Relaxed structures from a DFT study of the midpoint of the slip by 1/3[1-100] on (0001) in a random hcp Ru0.917W0.083 alloy

They can include metastable forms and reference structures, such as a clean host or a free molecule. Learned potentials proposed many of the starting structures, and made any amorphous part.

The alloy (Ru66W6), relaxed in r2SCAN with the slip held at 50% of its length:
72
Lattice="8.1492 -4.705 0 0 9.4099 0 0.6791 0.3921 12.9641" pbc="T T T"
W 1.352 0.77 0.997
Ru 5.424 -1.572 1.074
Ru 8.154 -1.559 1.068
Ru 4.074 0.768 1.083
Ru 6.789 0.772 1.076
Ru 5.435 3.148 1.079
Ru 8.132 3.138 1.067
Ru 2.708 3.154 1.081
Ru 1.37 5.489 1.081
Ru 4.074 5.491 1.082
Ru 6.785 5.482 1.094
Ru 2.714 7.846 1.091
Ru 8.147 -3.117 3.209
Ru 4.06 -0.803 3.195
Ru 6.801 -0.79 3.192
Ru 5.45 1.585 3.209
Ru 8.156 1.579 3.189
Ru 1.34 3.922 3.211
Ru 4.093 3.916 3.19
Ru 6.796 3.909 3.203
Ru 2.713 6.28 3.217
Ru 5.438 6.271 3.235
Ru 1.364 8.615 3.223
W 2.727 1.583 3.279
Ru 5.417 -1.565 5.36
Ru 8.158 -1.574 5.377
Ru 1.339 0.776 5.359
Ru 4.088 0.766 5.381
W 6.794 0.778 5.381
Ru 5.449 3.144 5.37
Ru 2.713 3.159 5.398
Ru 8.141 3.15 5.395
Ru 1.368 5.485 5.361
Ru 4.067 5.49 5.358
Ru 6.794 5.475 5.382
Ru 2.72 7.839 5.39
Ru 8.154 -3.121 7.517
Ru 4.062 -0.805 7.505
Ru 6.801 -0.78 7.516
Ru 2.713 1.573 7.488
Ru 5.433 1.582 7.522
Ru 8.15 1.578 7.512
Ru 1.351 3.92 7.509
Ru 4.092 3.909 7.494
Ru 6.793 3.912 7.515
Ru 2.707 6.273 7.514
W 5.435 6.27 7.537
Ru 1.367 8.616 7.517
Ru 8.171 -1.58 9.617
Ru 1.36 0.813 9.607
Ru 4.071 0.772 9.577
Ru 6.779 0.81 9.598
W 2.709 3.131 9.649
Ru 5.44 3.127 9.625
Ru 1.343 5.512 9.606
Ru 4.033 5.496 9.62
Ru 6.796 5.489 9.635
Ru 2.737 7.809 9.615
Ru 5.44 -1.574 9.652
Ru 8.166 3.14 9.659
Ru 2.019 -0.408 11.89
Ru 7.458 -0.401 11.917
W 4.754 -0.35 11.891
Ru 0.65 1.96 11.908
Ru 6.129 1.973 11.94
Ru 2.019 4.341 11.927
Ru 4.767 4.313 11.925
Ru 7.446 4.328 11.943
Ru 0.696 6.627 11.946
Ru 6.109 -2.793 11.953
Ru 3.412 1.97 11.952
Ru 3.416 6.672 11.959

The alloy (Ru66W6), relaxed in r2SCAN with the slip held at 50% of its length:
72
Lattice="8.149 -4.7048 0 0 9.4097 0 -0.6791 -0.3921 12.963" pbc="T T T"
Ru 7.477 -1.967 1.248
Ru 2.051 2.744 1.241
Ru 4.774 2.71 1.247
Ru 7.488 2.744 1.238
Ru 0.691 5.1 1.219
W 3.381 5.096 1.226
Ru 4.742 -1.967 1.266
Ru 0.681 0.399 1.256
Ru 3.388 0.385 1.27
Ru 6.08 0.382 1.26
Ru 6.104 5.107 1.283
Ru 2.046 7.481 1.268
W 7.479 1.176 3.297
Ru 6.098 3.521 3.349
Ru 7.479 -3.518 3.367
Ru 3.392 -1.178 3.359
Ru 6.13 -1.189 3.357
Ru 2.038 1.182 3.368
Ru 4.747 1.19 3.368
Ru 0.682 3.519 3.353
Ru 3.4 3.523 3.358
Ru 2.048 5.902 3.366
Ru 4.756 5.886 3.393
Ru 0.694 8.24 3.37
Ru 4.728 -1.95 5.493
Ru 7.488 -1.968 5.485
Ru 0.666 0.389 5.487
Ru 3.389 0.378 5.484
Ru 2.028 2.747 5.51
Ru 4.772 2.753 5.497
Ru 7.462 2.757 5.496
Ru 0.688 5.081 5.496
Ru 3.381 5.101 5.474
Ru 6.123 5.085 5.498
Ru 2.037 7.457 5.507
W 6.093 0.382 5.568
Ru 7.48 1.177 7.638
Ru 3.404 3.523 7.636
Ru 7.489 -3.519 7.659
Ru 3.375 -1.178 7.662
Ru 6.128 -1.19 7.689
Ru 2.035 1.169 7.668
Ru 4.736 1.179 7.666
Ru 0.674 3.522 7.658
Ru 6.101 3.517 7.67
Ru 2.031 5.896 7.676
W 4.751 5.884 7.657
Ru 0.69 8.241 7.675
Ru 4.746 -1.95 9.808
Ru 7.474 -1.97 9.791
Ru 0.663 0.385 9.807
Ru 3.402 0.387 9.806
Ru 6.107 0.397 9.787
W 2.039 2.74 9.811
Ru 4.77 2.739 9.77
Ru 7.464 2.748 9.797
Ru 0.685 5.095 9.79
Ru 3.39 5.108 9.815
Ru 6.105 5.093 9.797
Ru 2.036 7.451 9.789
Ru 7.463 -3.509 11.912
Ru 3.386 -1.166 11.909
Ru 6.129 -1.185 11.899
Ru 7.466 1.142 11.882
Ru 2.039 1.156 11.915
Ru 4.76 1.197 11.887
Ru 0.667 3.53 11.894
Ru 3.424 3.527 11.915
Ru 2.009 5.895 11.914
Ru 4.737 5.903 11.896
Ru 0.678 8.217 11.907
W 6.13 3.544 11.953

The alloy (Ru66W6), relaxed in r2SCAN with the slip held at 50% of its length:
72
Lattice="8.149 -4.7048 0 0 9.4097 0 0 -0.7841 12.9625" pbc="T T T"
Ru 1.385 5.488 1.026
Ru 6.83 -3.889 1.084
Ru 2.73 -1.563 1.074
Ru 5.423 -1.562 1.071
Ru 1.319 0.778 1.1
Ru 4.088 0.782 1.068
Ru 6.755 0.764 1.055
Ru 2.699 3.131 1.07
Ru 5.445 3.114 1.102
Ru 0.001 3.154 1.057
W 4.075 5.49 1.131
Ru 0.004 7.823 1.114
W 0.049 5.492 3.245
Ru 8.147 -3.938 3.411
Ru 4.067 -1.559 3.382
Ru 6.812 -1.572 3.378
Ru 2.736 0.795 3.38
Ru 5.405 0.802 3.388
Ru 1.326 3.12 3.395
Ru 4.077 3.14 3.389
Ru 6.768 3.137 3.394
Ru 2.714 5.508 3.422
Ru 5.455 5.487 3.427
Ru 1.387 7.842 3.415
Ru 5.416 -2.346 5.492
Ru 1.355 0 5.499
Ru 4.075 -0.01 5.485
W 6.784 0.005 5.514
Ru 0.007 2.34 5.493
Ru 2.711 2.356 5.501
Ru 5.44 2.355 5.496
Ru 8.144 2.363 5.513
Ru 1.348 4.695 5.487
Ru 4.065 4.703 5.502
Ru 6.794 4.69 5.516
Ru 2.716 7.06 5.503
Ru 4.057 -1.566 7.63
Ru 6.804 -1.575 7.648
Ru 0.018 0.792 7.625
Ru 2.716 0.777 7.619
Ru 5.417 0.783 7.64
Ru 1.35 3.135 7.633
Ru 4.081 3.126 7.607
Ru 0.006 5.489 7.621
Ru 2.709 5.504 7.648
W 5.43 5.493 7.628
Ru 1.371 7.848 7.631
Ru 6.785 3.118 7.66
Ru 8.148 -2.362 9.799
Ru 5.419 -2.339 9.807
Ru 1.344 -0.006 9.805
Ru 4.077 -0.008 9.813
Ru 6.787 0.003 9.783
W 2.713 2.346 9.788
Ru 5.448 2.348 9.782
Ru 1.365 4.708 9.793
Ru 4.065 4.714 9.82
Ru 6.793 4.697 9.789
Ru 0.001 7.061 9.811
Ru 2.719 7.063 9.788
Ru 4.066 -1.567 11.938
Ru 6.795 -1.572 11.917
Ru 0.018 0.793 11.934
Ru 2.709 0.777 11.936
Ru 5.434 0.78 11.911
Ru 8.141 0.773 11.914
Ru 1.361 3.134 11.928
Ru 4.066 3.141 11.939
Ru 2.731 5.509 11.919
Ru 5.427 5.493 11.927
Ru 1.359 7.848 11.94
W 6.782 3.141 11.981

The alloy (Ru66W6), relaxed in r2SCAN with the slip held at 50% of its length:
72
Lattice="8.149 -4.7048 0 0 9.4097 0 0.6791 -0.3921 12.9596" pbc="T T T"
Ru 6.801 -3.917 1.094
Ru 2.713 -1.558 1.114
Ru 5.421 -1.565 1.097
Ru 8.148 -1.571 1.103
Ru 1.36 0.789 1.109
Ru 4.084 0.783 1.121
Ru 6.796 0.783 1.101
Ru 2.703 3.135 1.107
Ru 5.436 3.123 1.119
Ru 8.147 3.129 1.106
Ru 1.364 5.477 1.092
W 4.079 5.494 1.127
Ru 5.466 -3.126 3.235
Ru 8.172 -3.111 3.2
Ru 1.363 -0.76 3.21
Ru 4.066 -0.813 3.217
Ru 6.786 -0.817 3.182
Ru 2.723 1.569 3.221
Ru 5.462 1.557 3.235
W 8.158 1.617 3.225
Ru 1.338 3.909 3.208
Ru 4.06 3.895 3.23
Ru 6.773 3.915 3.183
Ru 2.726 6.305 3.228
Ru 6.082 -1.96 5.52
Ru 2.024 0.356 5.537
Ru 4.738 0.386 5.514
W 7.46 0.351 5.544
Ru 0.679 2.737 5.509
Ru 6.139 2.76 5.507
Ru 2.018 5.091 5.496
Ru 4.718 5.108 5.493
Ru 7.49 5.081 5.511
Ru 3.404 -1.942 5.551
Ru 3.397 2.756 5.552
Ru 0.706 7.487 5.559
Ru 2.05 -1.171 7.646
Ru 4.744 -1.17 7.631
Ru 7.481 -1.18 7.641
Ru 0.692 1.183 7.629
Ru 3.397 1.17 7.634
Ru 6.101 1.18 7.644
Ru 2.032 3.532 7.629
Ru 4.77 3.528 7.614
Ru 7.461 3.513 7.637
Ru 0.674 5.873 7.629
Ru 3.383 5.89 7.642
W 6.11 5.873 7.604
W 3.388 2.74 9.748
Ru 7.47 5.093 9.747
Ru 3.402 -1.957 9.762
Ru 6.099 -1.951 9.776
Ru 2.027 0.394 9.767
Ru 4.764 0.382 9.775
Ru 7.465 0.4 9.758
Ru 0.675 2.732 9.771
Ru 6.126 2.732 9.763
Ru 2.042 5.101 9.754
Ru 4.74 5.11 9.795
Ru 0.68 7.447 9.779
Ru 6.11 -3.521 11.903
Ru 2.054 -1.161 11.92
Ru 4.742 -1.172 11.947
Ru 7.479 -1.179 11.923
Ru 0.699 1.187 11.941
Ru 3.396 1.168 11.947
Ru 6.111 1.17 11.94
Ru 2.028 3.524 11.93
Ru 4.74 3.536 11.943
W 7.458 3.527 11.926
Ru 0.678 5.863 11.939
Ru 3.393 5.899 11.932

The alloy (Ru66W6), relaxed in r2SCAN with the slip held at 50% of its length:
72
Lattice="8.149 -4.7048 0 0 9.4097 0 -0.6791 0.3921 12.9621" pbc="T T T"
Ru 6.803 -3.92 1.121
Ru 2.721 -1.554 1.107
Ru 5.424 -1.556 1.091
Ru 1.356 0.785 1.118
Ru 4.078 0.778 1.111
Ru 6.787 0.783 1.112
Ru -0.002 3.127 1.106
Ru 2.702 3.129 1.092
Ru 5.445 3.118 1.104
Ru 1.359 5.479 1.098
W 4.077 5.495 1.112
Ru 0.004 7.846 1.098
Ru 5.441 -3.134 3.242
Ru 1.372 -0.78 3.246
Ru 4.075 -0.776 3.241
Ru 6.814 -0.781 3.243
Ru 0.004 1.569 3.244
Ru 2.72 1.566 3.229
Ru 5.426 1.573 3.241
Ru 1.361 3.911 3.229
Ru 4.08 3.913 3.23
Ru 6.78 3.923 3.238
W 0.003 6.274 3.242
Ru 2.72 6.289 3.237
Ru 5.431 -1.545 5.317
Ru 1.337 0.759 5.343
Ru 4.05 0.765 5.34
Ru 0.042 3.145 5.332
Ru 2.718 3.145 5.33
Ru 4.058 5.474 5.309
Ru -0.001 7.868 5.341
Ru 2.722 -1.55 5.353
Ru 5.449 3.163 5.352
Ru 1.356 5.466 5.358
Ru 6.781 5.484 5.37
W 6.763 0.743 5.492
W 4.756 -2.733 7.599
Ru 7.493 -2.708 7.649
Ru 4.778 1.949 7.631
Ru 2.053 1.965 7.635
Ru 3.396 4.283 7.626
Ru 3.374 -0.413 7.667
Ru 6.095 -0.406 7.73
Ru 7.501 1.983 7.67
Ru 0.628 4.312 7.675
Ru 6.105 4.291 7.683
Ru 2.048 6.676 7.657
Ru 0.67 9.022 7.667
W 2.032 3.527 9.733
Ru 4.762 3.515 9.744
Ru 2.038 -1.174 9.761
Ru 4.73 -1.18 9.783
Ru 7.456 -1.192 9.777
Ru 0.676 1.183 9.762
Ru 3.411 1.178 9.762
Ru 6.113 1.186 9.792
Ru 7.465 3.528 9.794
Ru 0.689 5.891 9.773
Ru 3.394 5.887 9.775
Ru 6.112 5.874 9.772
Ru 4.75 -2.74 11.885
Ru 7.489 -2.735 11.909
Ru 0.699 -0.378 11.889
Ru 3.382 -0.385 11.912
Ru 6.123 -0.396 11.909
Ru 2.039 1.949 11.905
Ru 7.469 1.944 11.918
Ru 4.749 1.955 11.888
Ru 0.67 4.309 11.898
Ru 3.385 4.318 11.925
W 6.099 4.315 11.91
Ru 2.036 6.684 11.892

The alloy (Ru66W6), relaxed in r2SCAN with the slip held at 50% of its length:
72
Lattice="8.149 -4.7048 0 0 9.4097 0 0 0.7841 12.9619" pbc="T T T"
Ru 5.421 -1.556 1.062
Ru 1.36 0.78 1.084
Ru 4.074 0.781 1.077
Ru 6.785 0.778 1.085
Ru 0 3.13 1.083
Ru 2.703 3.131 1.063
Ru 5.442 3.129 1.094
Ru 1.363 5.478 1.06
W 4.082 5.484 1.08
Ru 6.8 5.488 1.08
Ru 0.002 7.85 1.066
Ru 2.721 7.856 1.08
Ru 4.067 -0.779 3.236
Ru 6.801 -0.797 3.23
Ru 0.014 1.578 3.231
Ru 5.43 1.574 3.246
Ru 1.354 3.908 3.244
Ru 6.775 3.919 3.215
W 0.022 6.278 3.191
Ru 2.723 6.294 3.234
Ru 2.724 1.57 3.252
Ru 4.072 3.91 3.255
Ru 5.439 6.281 3.266
Ru 1.375 8.632 3.258
Ru 5.407 -1.555 5.362
Ru 1.362 0.781 5.367
Ru 4.068 0.777 5.385
Ru 0.005 3.124 5.371
Ru 2.703 3.137 5.376
Ru 5.447 3.141 5.373
Ru 8.142 3.142 5.361
Ru 1.351 5.473 5.388
Ru 4.074 5.496 5.361
Ru 6.789 5.484 5.363
Ru 2.723 7.845 5.38
W 6.782 0.775 5.461
Ru 0.032 1.544 7.442
Ru 4.042 -0.787 7.478
Ru 6.832 -0.841 7.509
Ru 2.71 1.573 7.503
Ru 5.416 1.579 7.512
Ru 1.307 3.917 7.489
Ru 4.103 3.931 7.452
Ru 6.763 3.94 7.485
Ru 0.012 6.298 7.506
Ru 2.7 6.281 7.473
W 5.428 6.265 7.521
Ru 1.402 8.635 7.479
W 2.708 3.914 9.724
Ru 6.837 -3.118 9.789
Ru 2.715 -0.763 9.8
Ru 5.423 -0.765 9.783
Ru 8.132 -0.766 9.839
Ru 6.761 1.544 9.799
Ru 1.311 1.582 9.805
Ru 4.094 1.561 9.823
Ru 5.459 3.897 9.767
Ru 1.391 6.265 9.806
Ru 4.048 6.265 9.812
Ru 0 8.606 9.766
Ru 5.429 -2.342 11.895
Ru 1.362 0.006 11.892
Ru 4.076 0.006 11.915
Ru 6.79 -0.004 11.917
Ru 2.716 2.344 11.917
Ru 8.144 2.339 11.91
Ru 0.018 2.363 11.905
Ru 5.432 2.351 11.902
Ru 1.364 4.698 11.91
Ru 4.061 4.706 11.903
W 6.779 4.707 11.877
Ru 2.717 7.075 11.896

The alloy (Ru66W6), relaxed in r2SCAN with the slip held at 50% of its length:
72
Lattice="8.149 -4.7048 0 0 9.4097 0 0.6791 0.3921 12.9613" pbc="T T T"
W 4.089 5.477 1.045
Ru 5.423 -1.558 1.08
Ru 8.144 -1.572 1.083
Ru 1.353 0.775 1.073
Ru 4.082 0.781 1.089
Ru 6.788 0.775 1.082
Ru 2.704 3.135 1.081
Ru 5.435 3.139 1.082
Ru 8.137 3.148 1.057
Ru 1.37 5.479 1.073
Ru 6.803 5.487 1.089
Ru 2.722 7.853 1.082
Ru 8.162 -3.123 3.213
Ru 4.064 -0.781 3.199
Ru 6.805 -0.799 3.197
Ru 2.723 1.571 3.205
Ru 5.43 1.581 3.224
W 8.17 1.574 3.171
Ru 1.355 3.904 3.209
Ru 4.075 3.907 3.217
Ru 6.772 3.914 3.191
Ru 2.729 6.302 3.223
Ru 5.437 6.28 3.246
Ru 1.371 8.631 3.212
Ru 4.063 5.489 5.337
Ru 5.408 -1.559 5.367
Ru 8.161 -1.575 5.378
Ru 1.347 0.781 5.371
Ru 4.069 0.77 5.366
W 6.774 0.775 5.429
Ru 2.704 3.138 5.398
Ru 5.448 3.143 5.384
Ru 8.142 3.151 5.381
Ru 1.365 5.472 5.371
Ru 6.803 5.476 5.376
Ru 2.719 7.855 5.39
Ru 8.16 -3.128 7.512
Ru 4.063 -0.79 7.505
Ru 6.804 -0.796 7.533
Ru 2.714 1.573 7.516
Ru 5.413 1.576 7.531
Ru 8.153 1.572 7.496
Ru 1.363 3.911 7.517
Ru 4.082 3.911 7.488
Ru 6.783 3.907 7.511
Ru 2.71 6.283 7.513
W 5.429 6.274 7.521
Ru 1.37 8.63 7.51
Ru 5.417 -1.558 9.641
Ru 8.174 -1.588 9.632
Ru 1.348 0.8 9.609
Ru 4.077 0.762 9.615
Ru 6.79 0.801 9.597
Ru 5.447 3.117 9.628
Ru 8.174 3.122 9.632
Ru 1.345 5.509 9.608
Ru 4.041 5.511 9.622
Ru 6.77 5.499 9.602
Ru 2.728 7.828 9.601
W 2.718 3.124 9.678
Ru 6.117 -2.73 11.93
Ru 2.041 -0.393 11.907
Ru 4.743 -0.372 11.946
Ru 7.467 -0.402 11.915
Ru 0.691 1.963 11.945
Ru 6.124 1.957 11.935
Ru 2.01 4.337 11.934
Ru 4.741 4.309 11.907
W 7.46 4.34 11.874
Ru 3.396 6.69 11.922
Ru 3.413 1.929 11.96
Ru 0.687 6.622 11.959
